Relaxed structures from a DFT study of these cases:
- N on O's site with added F near the interface of amorphous Al2O3 on amorphous InGaZnO4
- N on O's site near the interface of amorphous Al2O3 on amorphous InGaZnO4

They can include metastable forms and reference structures, such as a clean host or a free molecule. Learned potentials proposed many of the starting structures, and made any amorphous part.

A periodic cell (Al52Ga20In20NO157Zn20, charge +2, net moment 1 μB), relaxed in r2SCAN:
270
Lattice="11 0 0 0 11 0 0 0 25.6374" pbc="T T T"
Ga 8.269 3.721 0.103
O 7.582 9.454 0.203
O 0.283 9.887 0.225
In 2.602 3.96 0.487
Zn 6.834 0.131 0.743
Zn 3.511 0.545 0.688
O 5.727 7.178 0.658
In 9.419 9.075 1.039
Ga 5.697 5.292 1.085
In 3.608 7.528 1.074
O 1.421 7.712 1.129
O 5.804 3.209 1.162
O 8.992 5.205 1.168
In 0.015 6.134 1.216
O 3.848 5.394 1.314
Zn 0.101 2.867 1.609
O 9.143 3.008 1.619
O 3.34 9.815 1.603
O 0.264 0.953 1.688
O 3.006 2.2 1.654
Zn 1.465 9.627 1.829
O 0.949 4.461 2.207
O 5.761 0.276 2.383
O 8.762 10.58 2.447
O 9.641 7.5 2.516
Ga 5.822 2.118 2.577
O 6.4 5.543 2.867
Zn 8.428 5.835 3.041
Ga 10.337 0.261 3.103
O 4.302 7.701 3.091
Ga 2.851 2.033 3.467
O 0.388 9.709 3.48
In 4.249 9.881 3.512
Zn 8.903 2.889 3.577
O 7.245 2.039 3.726
O 1.044 6.702 3.68
O 4.617 2.673 3.896
Zn 4.993 4.696 3.987
Ga 1.344 4.866 4
Ga 10.727 7.96 3.964
In 7.358 10.909 4.132
O 2.878 0.362 4.172
O 9.38 4.571 4.29
Zn 2.865 7.114 4.252
In 6.017 7.327 4.308
O 1.636 3.009 4.397
O 10.12 1.468 4.472
O 6.003 9.39 4.499
O 3.211 5.19 4.582
O 7.923 6.884 4.983
Zn 1.573 10.179 5.044
O 2.93 8.823 5.121
O 6.187 4.217 5.527
O 8.766 10.076 5.469
Ga 5.663 2.436 5.55
Zn 0.137 2.968 5.697
O 10.638 8.123 5.758
O 6.579 0.924 5.917
O 0.856 4.934 5.922
In 8.285 4.983 5.992
O 5.048 6.821 6.137
In 2.784 4.092 6.432
In 9.752 0.567 6.482
O 4.104 2.356 6.609
In 8.655 8.246 6.578
O 0.808 10.765 6.736
Zn 0.272 6.556 6.758
In 3.857 8.297 6.928
O 9.697 2.654 7.014
Zn 2.705 0.945 7.093
O 1.481 2.554 7.21
O 4.127 10.408 7.279
Zn 5.651 5.407 7.384
O 9.384 6.319 7.394
O 1.719 7.706 7.617
In 6.339 10.829 7.638
O 7.411 4.444 7.812
O 7.026 8.82 7.772
Ga 0.799 9.321 7.921
O 8.415 0.429 8.135
O 4.007 4.527 8.078
In 8.066 2.564 8.515
O 6.055 1.883 8.632
Ga 4.385 2.712 8.585
O 10.102 9.074 8.648
In 0.234 3.068 8.823
Zn 8.511 5.544 9.036
O 4.174 8.334 9.038
O 3.305 1.167 9.111
Ga 3.859 10.236 9.18
O 5.936 6.125 9.274
O 1.945 9.784 9.361
O 10.914 1.15 9.587
O 9.421 3.832 9.647
Zn 2.244 7.603 9.574
In 6.297 8.164 9.634
O 5.682 10.383 9.781
O 1.688 3.914 10.026
In 9.334 10.922 9.981
Zn 1.628 0.541 10.117
O 8.314 7.09 10.239
Ga 9.982 7.926 10.163
Ga 4.676 5.273 10.298
O 4.519 3.408 10.407
O 0.482 6.939 10.382
Zn 6.102 1.243 10.531
O 8.048 1.516 10.586
O 3.206 6.41 10.748
Ga 2.864 3.02 11.228
O 9.77 9.395 11.332
In 1.174 5.342 11.597
O 2.146 1.412 11.713
In 9.202 2.866 11.681
Ga 4.227 7.528 11.926
O 5.903 8.473 11.94
O 3.365 9.306 11.863
O 5.452 5.904 11.985
Zn 7.524 6.291 11.958
O 5.185 1.168 12.19
O 10.956 3.681 12.263
O 8.089 4.522 12.398
Zn 5.005 10.29 12.385
O 2.806 4.259 12.562
O 10.05 1.121 12.816
Ga 0.897 1.282 13.047
Ga 9.793 8.957 13.135
O 8.312 7.75 13.214
Ga 2.23 9.148 13.303
O 0.555 8.264 13.421
Zn 4.182 5.188 13.452
O 3.387 7.18 13.51
Ga 5.809 2.049 13.627
O 0.569 5.625 13.647
N 5.73 3.947 13.835
Ga 6.704 8.435 13.765
O 7.654 2.267 13.869
O 1.502 10.767 13.905
O 6.248 10.185 14.049
Al 0.103 3.991 14.056
Al 7.868 4.094 14.085
O 1.034 2.524 14.34
O 9.504 9.939 14.639
Al 0.649 6.983 14.673
In 9.274 1.083 14.819
O 9.489 3.769 14.844
O 7.526 5.59 15.035
O 3.104 9.201 15.023
O 5.76 7.597 15.216
O 5.273 1.455 15.335
Al 3.67 7.505 15.338
O 4.157 5.688 15.42
Al 1.974 10.44 15.636
Al 6.168 10.943 15.643
O 2.003 6.765 15.732
O 10.233 7.247 15.66
O 3.083 3.41 15.844
Al 5.879 5.712 15.812
Al 1.43 2.509 16.089
O 0.684 4.263 16.11
Al 2.45 5.044 16.121
Al 8.672 6.505 16.091
Al 9.856 8.988 16.129
O 7.8 0.321 16.218
O 2.291 0.994 16.304
Al 4.59 2.745 16.418
O 8.198 8.252 16.372
O 0.517 9.661 16.363
O 10.562 1.859 16.476
Al 9.864 3.565 16.683
O 5.818 4.058 16.654
O 5.535 9.755 16.777
Al 6.527 8.229 16.931
O 8.947 5.122 17.193
O 8.109 2.782 17.254
O 3.978 7.673 17.292
O 6.666 6.382 17.357
Al 7.306 4.292 17.606
O 2.764 10.153 17.683
Al 7.9 1.132 17.788
O 4.318 1.937 17.937
O 2.545 5.21 17.881
Al 4.227 9.312 17.87
Al 2.655 1.04 18.15
O 1.562 2.565 18.068
Al 1.025 9.574 18.071
Al 2.763 6.876 18.35
O 10.338 3.493 18.51
O 10.189 9.077 18.489
Al 10.9 1.769 18.639
Al 1.171 4.291 18.649
O 1.394 7.938 18.558
O 6.488 0.514 18.667
O 9.336 0.781 18.747
O 6.743 8.495 18.714
O 0.894 0.19 18.828
O 0.128 5.729 18.888
Al 7.217 6.777 19.138
Al 9.47 5.027 19.222
O 7.46 4.733 19.315
O 8.955 6.822 19.315
Al 10.712 7.42 19.251
Al 5.121 1.493 19.477
Al 9.492 10.263 19.632
O 4.577 9.348 19.654
Al 6.4 9.963 19.81
O 3.384 0.852 19.889
O 3.489 6.737 19.959
O 1.894 4.233 20.348
O 5.974 2.82 20.425
O 5.976 6.397 20.36
O 0.457 1.897 20.452
O 8.017 10.141 20.514
Al 0.97 0.183 20.721
Al 6.162 4.635 20.774
Al 4.865 7.759 20.757
O 2.063 9.745 20.843
O 5.627 0.361 20.932
O 9.77 4.673 20.948
O 0.127 7.467 20.974
Al 3.749 10.43 20.971
Al 2.966 5.463 21.062
O 10.455 10.327 21.064
Al 1.301 2.993 21.476
O 6.211 8.784 21.489
O 4.394 4.561 21.646
Al 6.583 1.722 21.757
Al 0.072 5.773 21.799
Al 1.669 8.152 21.759
O 3.629 8.278 22
Al 7.629 9.574 22.136
O 1.849 6.284 22.151
O 8.244 2.292 22.258
O 7.191 4.818 22.292
Al 8.878 4.141 22.399
O 0.994 0.431 22.543
O 2.695 2.425 22.487
O 0.472 3.988 22.636
O 3.875 10.924 22.771
Al 4.141 3.338 22.904
Al 10.623 10.187 22.853
O 9.082 9.039 22.986
O 7.11 0.088 23.107
O 5.601 2.333 23.129
O 9.83 5.972 23.059
Al 2.462 0.836 23.312
O 0.771 8.812 23.274
O 5.052 6.47 23.584
Al 4.158 7.931 23.625
Al 6.588 5.752 23.68
Al 5.368 10.843 23.734
Al 8.459 1.339 23.772
Al 9.31 7.442 23.77
O 9.945 0.433 24.157
O 9.305 3.677 24.172
O 7.61 7.129 24.203
O 5.387 9.135 24.239
Al 0.085 3.94 24.32
O 4.059 3.452 24.671
O 2.852 8.054 24.767
O 2.125 0.532 24.973
Al 5.686 2.613 25.036
Al 1.063 8.37 25.01
O 6.673 4.609 25.084
O 5.198 0.787 25.249
O 7.517 1.94 25.19
O 1.002 5.12 25.245
Al 6.568 8.194 25.176
O 0.517 2.543 25.302
O 10.271 7.618 25.265
Al 0.39 0.719 25.453

A periodic cell (Al52Ga20In20NO157Zn20, charge +3), relaxed in r2SCAN:
270
Lattice="11 0 0 0 11 0 0 0 25.6374" pbc="T T T"
O 7.57 9.478 0.198
O 0.288 9.912 0.231
Ga 8.319 3.746 0.303
In 2.603 3.923 0.493
O 5.684 7.174 0.636
Zn 7.029 0.266 0.735
Zn 3.598 0.515 0.687
Ga 5.713 5.288 1.044
In 9.406 9.091 1.009
O 5.878 3.233 1.146
O 8.979 5.32 1.093
In 3.576 7.481 1.108
In 10.953 6.138 1.178
O 1.399 7.717 1.174
O 3.86 5.345 1.377
O 9.111 2.651 1.597
Zn 0.009 2.901 1.631
O 0.436 0.971 1.735
O 3.138 2.171 1.682
O 3.288 9.875 1.704
Zn 1.419 9.642 1.851
O 0.933 4.479 2.188
O 5.777 0.301 2.376
O 8.699 10.677 2.351
Ga 5.689 2.14 2.536
O 9.577 7.573 2.515
O 6.375 5.589 2.842
Zn 8.408 5.843 2.917
Ga 10.274 0.357 2.997
O 4.249 7.716 3.111
Ga 2.807 2.039 3.464
Zn 8.789 2.941 3.462
O 0.281 9.761 3.463
In 4.177 9.914 3.577
O 0.937 6.716 3.735
O 7.08 2.173 3.783
O 4.545 2.747 3.891
Zn 4.882 4.764 3.857
Ga 1.258 4.882 3.987
Ga 10.635 8.009 3.962
In 7.282 10.956 4.053
O 9.332 4.587 4.249
Zn 2.767 7.139 4.202
O 1.579 3.026 4.348
In 5.986 7.358 4.277
O 10.027 1.504 4.419
O 2.883 0.478 4.455
O 5.931 9.438 4.538
O 3.131 5.224 4.579
O 7.884 6.935 4.962
Zn 1.42 10.209 5.002
O 2.799 8.866 5.07
O 8.686 10.044 5.335
Ga 5.781 2.535 5.412
O 6.122 4.364 5.471
Zn 0.097 2.92 5.611
O 10.593 8.15 5.777
O 6.676 1.026 5.93
In 8.229 5.036 5.927
O 0.795 4.891 5.951
O 4.989 6.875 6.106
In 9.627 0.555 6.342
In 2.768 4.094 6.386
In 8.591 8.264 6.51
O 4.231 2.441 6.579
Zn 2.866 0.968 6.657
Zn 0.191 6.528 6.722
O 0.623 10.759 6.677
In 3.72 8.292 6.845
O 9.748 2.601 7.019
O 1.553 2.466 7.101
Zn 5.58 5.36 7.245
O 4.121 10.437 7.188
O 9.295 6.341 7.387
O 1.635 7.694 7.583
In 6.28 10.89 7.568
O 7.376 4.381 7.747
O 6.979 8.913 7.677
Ga 0.682 9.295 7.795
O 8.39 0.421 8.072
O 3.935 4.533 8.112
In 8.055 2.535 8.465
Ga 4.367 2.672 8.539
In 0.233 3.032 8.644
O 10.014 9.046 8.624
O 6.042 1.826 8.688
O 4.039 8.364 8.935
Zn 8.44 5.493 9.001
O 3.28 1.177 9.102
O 5.848 6.124 9.116
Ga 3.738 10.285 9.056
O 1.823 9.835 9.238
In 6.136 8.141 9.364
O 9.408 3.786 9.585
Zn 2.122 7.685 9.571
O 10.792 1.274 9.836
O 5.544 10.313 9.845
In 9.293 10.793 9.85
O 1.552 3.807 10.049
Zn 1.571 0.573 10.056
Ga 4.512 5.293 10.081
Ga 9.884 7.864 10.121
O 8.183 7.074 10.196
O 0.389 6.905 10.332
O 4.515 3.409 10.364
Zn 6.125 1.327 10.581
O 8.074 1.405 10.598
O 3.081 6.401 10.674
Ga 2.861 2.983 11.151
O 9.669 9.323 11.293
In 9.648 2.476 11.417
In 1.146 5.346 11.56
O 2.217 1.353 11.685
O 3.217 9.233 11.702
O 5.35 6.028 11.81
Zn 7.151 6.872 11.893
Ga 4.12 7.495 11.934
Zn 4.838 10.267 11.852
O 5.359 1.036 12.3
O 10.577 3.986 12.302
O 5.792 8.564 12.267
O 2.789 4.228 12.47
O 7.06 4.262 12.643
O 10.26 1.004 12.835
Ga 1.093 1.182 13.118
Ga 9.795 8.906 13.095
Zn 4.279 4.955 13.32
O 8.2 7.817 13.283
Ga 2.303 9.08 13.343
O 0.557 8.256 13.373
N 6.142 4.059 13.474
O 3.24 7.305 13.507
O 0.76 5.593 13.661
Ga 6.223 1.097 13.883
O 7.798 2.058 14.013
Al 0.085 4.032 14.04
Ga 6.664 8.66 13.989
O 1.632 10.706 13.987
O 1.041 2.563 14.273
Al 7.825 3.797 14.442
Al 0.717 6.99 14.633
O 9.531 9.887 14.591
O 6.491 10.383 14.55
In 9.475 0.974 14.873
O 9.516 3.858 14.869
O 7.469 5.48 15.081
O 3.195 9.192 15.103
O 4.203 5.66 15.238
Al 3.681 7.484 15.336
O 5.77 7.63 15.33
O 5.469 1.49 15.558
O 10.248 7.246 15.55
Al 2.063 10.392 15.744
O 3.107 3.41 15.792
O 2.025 6.765 15.762
Al 5.84 5.769 15.896
Al 8.716 6.482 16.007
Al 1.448 2.515 16.064
O 0.705 4.268 16.089
Al 2.455 5.037 16.081
Al 9.859 8.978 16.09
O 2.3 1.004 16.316
Al 6.349 0.118 16.378
O 8.149 0.247 16.43
O 8.223 8.202 16.382
O 0.508 9.658 16.389
O 10.613 1.9 16.451
Al 4.606 2.787 16.453
Al 9.948 3.636 16.693
O 5.816 4.102 16.68
Al 6.577 8.188 17.034
O 5.568 9.686 16.997
O 8.185 2.918 17.09
O 9.025 5.209 17.202
O 3.978 7.582 17.32
O 6.68 6.343 17.428
Al 7.345 4.401 17.59
O 2.757 10.13 17.665
Al 8.128 1.329 17.816
O 2.575 5.173 17.852
Al 4.17 9.213 17.924
O 4.233 2.048 17.977
O 1.565 2.582 18.082
Al 1 9.577 18.112
O 6.486 0.83 18.23
Al 2.657 1.065 18.169
Al 2.741 6.826 18.379
O 10.362 3.515 18.523
O 1.413 7.946 18.591
O 10.215 9.104 18.587
Al 1.227 4.297 18.686
Al 10.975 1.817 18.752
O 6.832 8.419 18.797
O 0.923 0.207 18.855
O 9.393 0.912 18.922
O 0.195 5.742 18.928
Al 7.272 6.712 19.227
O 7.531 4.71 19.326
Al 9.529 5.038 19.255
Al 10.738 7.433 19.32
Al 5.182 1.519 19.4
O 9.004 6.807 19.399
O 4.571 9.224 19.692
Al 9.508 10.31 19.691
O 3.417 0.82 19.863
O 3.477 6.684 19.988
Al 6.39 9.724 19.957
O 6.043 2.764 20.45
O 1.93 4.21 20.375
O 5.98 6.328 20.384
O 0.52 1.9 20.506
O 8.016 10.117 20.517
O 5.715 0.294 20.693
Al 1.006 0.171 20.759
Al 6.182 4.567 20.812
Al 4.844 7.656 20.827
O 2.086 9.724 20.85
Al 3.771 10.417 20.931
O 9.831 4.674 20.972
O 0.144 7.46 21.044
Al 2.981 5.431 21.113
O 10.466 10.366 21.122
Al 1.356 2.988 21.53
O 6.249 8.703 21.517
O 4.421 4.529 21.653
Al 6.659 1.614 21.799
Al 1.693 8.146 21.807
Al 0.098 5.762 21.853
O 3.626 8.23 22.047
O 1.864 6.257 22.198
Al 7.654 9.582 22.183
O 8.312 2.315 22.259
O 7.229 4.824 22.305
Al 8.91 4.171 22.406
O 2.743 2.421 22.52
O 1.06 0.427 22.564
O 0.501 3.977 22.671
O 3.957 10.935 22.707
Al 4.192 3.329 22.929
Al 10.655 10.224 22.909
O 6.996 0.069 22.973
O 9.113 9.061 23.032
O 5.652 2.346 23.116
O 9.813 5.91 23.117
Al 2.54 0.817 23.312
O 0.81 8.837 23.302
O 5.057 6.431 23.562
Al 6.612 5.75 23.694
Al 4.16 7.889 23.672
Al 9.309 7.433 23.786
Al 5.392 10.817 23.763
Al 8.766 1.729 23.886
O 10.05 0.535 24.201
O 9.364 3.525 24.22
O 7.6 7.161 24.194
O 5.365 9.113 24.26
Al 0.144 3.947 24.355
O 4.106 3.459 24.693
O 2.855 8.031 24.815
O 2.208 0.506 24.974
Al 5.757 2.617 25.01
Al 1.068 8.378 25.036
O 6.729 4.607 25.082
O 5.239 0.794 25.25
O 7.541 1.94 25.178
O 1.034 5.164 25.239
O 10.296 7.645 25.248
Al 6.564 8.21 25.2
O 0.667 2.584 25.355
Al 0.497 0.745 25.495

A periodic cell (Al52Ga20In20NO157Zn20, charge +4, net moment 1 μB), relaxed in r2SCAN:
270
Lattice="11 0 0 0 11 0 0 0 25.6374" pbc="T T T"
Ga 8.254 3.745 0.11
O 7.573 9.476 0.222
O 0.274 9.909 0.241
In 2.601 3.976 0.485
O 5.698 7.195 0.632
Zn 3.504 0.56 0.687
Zn 6.838 0.16 0.757
Ga 5.689 5.316 1.081
In 3.596 7.545 1.083
O 1.418 7.732 1.145
In 9.409 9.103 1.051
O 5.816 3.241 1.165
O 8.978 5.228 1.173
In 0.001 6.161 1.221
O 3.84 5.406 1.339
Zn 0.08 2.9 1.615
O 9.12 3.025 1.633
O 3.318 9.849 1.628
O 0.263 0.984 1.705
O 3.01 2.22 1.661
Zn 1.444 9.645 1.846
O 0.919 4.492 2.232
O 5.76 0.309 2.408
O 9.618 7.534 2.538
O 8.729 10.63 2.456
Ga 5.782 2.153 2.577
O 6.379 5.588 2.873
Zn 8.404 5.871 3.03
Ga 10.309 0.304 3.103
O 4.27 7.735 3.111
Ga 2.825 2.059 3.468
O 0.354 9.747 3.497
In 4.22 9.918 3.529
Zn 8.848 2.925 3.574
O 1 6.739 3.733
O 7.17 2.11 3.789
O 4.582 2.723 3.898
Zn 4.947 4.743 3.956
Ga 1.314 4.9 4.013
Ga 10.687 8.005 3.996
In 7.316 10.944 4.135
O 2.869 0.407 4.224
O 9.329 4.601 4.307
Zn 2.821 7.165 4.263
In 5.977 7.367 4.326
O 1.635 3.04 4.428
O 10.079 1.508 4.481
O 5.959 9.433 4.541
O 3.18 5.24 4.6
O 7.886 6.941 4.998
Zn 1.539 10.224 5.043
O 2.893 8.864 5.159
Ga 5.679 2.47 5.511
O 6.124 4.279 5.549
O 8.721 10.09 5.467
Zn 0.098 2.983 5.683
O 10.617 8.179 5.805
O 0.818 4.928 5.943
O 6.589 0.969 5.96
In 8.21 5.039 5.978
O 5.034 6.869 6.18
In 2.772 4.093 6.401
In 9.698 0.576 6.468
O 4.104 2.361 6.605
In 8.6 8.284 6.588
Zn 0.225 6.555 6.734
O 0.766 10.792 6.752
In 3.805 8.311 6.958
Zn 2.692 0.938 7.075
O 9.715 2.627 7.067
O 1.486 2.556 7.223
Zn 5.6 5.407 7.377
O 9.333 6.357 7.384
O 4.099 10.422 7.358
O 1.681 7.68 7.635
In 6.277 10.873 7.667
O 7.384 4.451 7.824
O 6.976 8.882 7.808
Ga 0.733 9.284 7.852
O 3.954 4.527 8.11
O 8.375 0.459 8.163
In 8.029 2.583 8.512
Ga 4.346 2.689 8.542
O 10.041 9.122 8.637
O 6.016 1.865 8.668
In 0.232 3.057 8.786
Zn 8.5 5.571 9.008
O 4.087 8.321 9.099
O 3.211 1.196 9.162
Ga 3.783 10.249 9.248
O 5.862 6.122 9.294
O 1.861 9.78 9.329
O 9.46 3.89 9.616
Zn 2.2 7.614 9.604
In 6.226 8.165 9.614
O 10.757 1.303 9.86
O 5.582 10.393 9.925
In 9.22 10.937 10
Zn 1.462 0.483 10.076
O 1.686 3.86 10.132
Ga 9.898 7.972 10.127
Ga 4.588 5.213 10.236
O 8.245 7.119 10.198
O 0.391 6.963 10.335
O 4.492 3.35 10.382
Zn 5.999 1.373 10.618
O 7.964 1.588 10.645
O 3.065 6.268 10.819
Ga 2.86 2.828 11.17
O 9.74 9.418 11.343
In 1.012 5.36 11.485
In 9.322 2.887 11.554
O 2.021 1.287 11.703
Zn 7.375 6.292 11.845
O 3.311 9.198 11.813
Ga 4.178 7.444 11.915
O 5.881 8.335 11.912
O 5.347 5.773 11.995
O 4.881 1.087 12.15
Zn 5.036 10.197 12.182
O 0.022 3.68 12.31
O 8.305 4.649 12.318
O 9.941 1.198 12.949
O 3.353 3.458 12.907
Ga 0.826 1.191 13.067
Ga 9.778 8.868 13.126
O 8.284 7.714 13.183
Ga 2.222 9.093 13.296
Zn 4.034 5.19 13.425
O 0.543 8.159 13.393
O 3.366 7.143 13.522
Ga 4.447 2.12 13.56
N 6.085 3.297 13.569
O 0.939 5.508 13.637
Ga 6.684 8.413 13.736
O 6.213 10.165 13.928
O 1.461 10.693 13.934
Al 8.222 4.412 14.01
O 7.165 2.893 14.071
Al 0.266 3.934 14.103
O 1.111 2.424 14.351
Al 0.705 6.897 14.66
O 9.572 9.849 14.655
O 9.595 3.73 14.808
In 9.447 0.92 14.961
O 7.499 5.638 14.993
O 3.138 9.18 14.995
O 5.027 1.47 15.23
O 5.774 7.614 15.226
Al 3.702 7.494 15.344
O 4.204 5.648 15.378
Al 6.068 10.995 15.472
O 10.23 7.13 15.606
Al 2.018 10.386 15.675
O 3.122 3.398 15.842
O 2.037 6.759 15.768
Al 5.889 5.756 15.875
O 0.732 4.235 16.049
O 7.696 0.441 16.07
Al 1.482 2.476 16.117
Al 2.488 5.038 16.139
Al 9.95 8.883 16.128
Al 8.621 6.518 16.18
O 2.32 0.959 16.315
O 8.264 8.288 16.388
O 0.563 9.599 16.385
O 10.616 1.84 16.488
Al 4.612 2.762 16.483
Al 9.888 3.537 16.698
O 5.85 4.072 16.67
O 5.547 9.809 16.706
Al 6.578 8.314 16.903
O 8.947 5.064 17.142
O 8.153 2.73 17.239
O 6.779 6.433 17.313
O 4.038 7.654 17.291
Al 7.348 4.216 17.622
O 2.794 10.111 17.668
Al 7.877 1.082 17.75
O 2.582 5.188 17.894
Al 4.284 9.31 17.863
O 4.342 1.924 17.965
O 1.59 2.56 18.061
Al 1.065 9.54 18.112
Al 2.673 1.005 18.176
Al 2.82 6.86 18.37
O 10.352 3.467 18.505
O 10.241 9.041 18.508
O 1.435 7.896 18.566
O 6.492 0.486 18.656
O 9.349 0.71 18.66
Al 10.912 1.744 18.652
Al 1.21 4.274 18.69
O 6.76 8.523 18.684
O 0.93 0.186 18.815
O 0.14 5.695 18.864
Al 7.243 6.8 19.123
Al 9.485 5.004 19.246
O 7.494 4.712 19.303
O 8.981 6.803 19.262
Al 10.75 7.386 19.255
Al 5.135 1.465 19.513
Al 9.502 10.229 19.626
O 4.596 9.329 19.651
Al 6.41 9.957 19.834
O 3.401 0.804 19.9
O 3.518 6.721 19.986
O 6.002 6.389 20.322
O 0.467 1.897 20.442
O 5.994 2.811 20.426
O 1.906 4.23 20.375
O 8.034 10.135 20.514
Al 0.98 0.18 20.723
Al 6.175 4.628 20.776
Al 4.893 7.741 20.78
O 2.035 9.719 20.811
O 5.662 0.352 20.941
O 9.786 4.674 20.964
O 0.132 7.438 20.979
Al 3.732 10.357 20.998
Al 2.983 5.459 21.096
O 10.458 10.34 21.059
Al 1.298 2.984 21.499
O 6.244 8.77 21.477
O 4.415 4.551 21.648
Al 6.607 1.717 21.77
Al 0.087 5.768 21.836
Al 1.658 8.152 21.767
O 3.645 8.351 21.985
Al 7.642 9.586 22.148
O 1.872 6.3 22.173
O 8.258 2.311 22.264
O 7.197 4.836 22.29
Al 8.877 4.154 22.416
O 1.009 0.436 22.531
O 2.7 2.429 22.492
O 0.484 3.998 22.654
O 3.879 10.934 22.772
Al 4.151 3.332 22.907
Al 10.625 10.202 22.856
O 9.094 9.051 22.995
O 7.127 0.108 23.108
O 5.604 2.318 23.136
O 9.832 5.975 23.081
Al 2.469 0.842 23.316
O 0.773 8.825 23.277
O 5.053 6.516 23.503
Al 4.159 7.977 23.623
Al 6.579 5.781 23.668
Al 5.377 10.883 23.737
Al 8.477 1.37 23.785
Al 9.309 7.453 23.784
O 9.961 0.457 24.158
O 9.305 3.678 24.186
O 7.604 7.152 24.207
O 5.397 9.168 24.232
Al 0.082 3.958 24.338
O 4.065 3.47 24.672
O 2.854 8.08 24.772
O 2.119 0.543 24.975
Al 5.689 2.629 25.042
Al 1.061 8.392 25.02
O 6.661 4.636 25.075
O 7.517 1.959 25.198
Al 6.566 8.223 25.178
O 5.198 0.807 25.267
O 0.526 2.566 25.321
O 0.999 5.142 25.261
O 10.269 7.638 25.279
Al 0.39 0.741 25.465
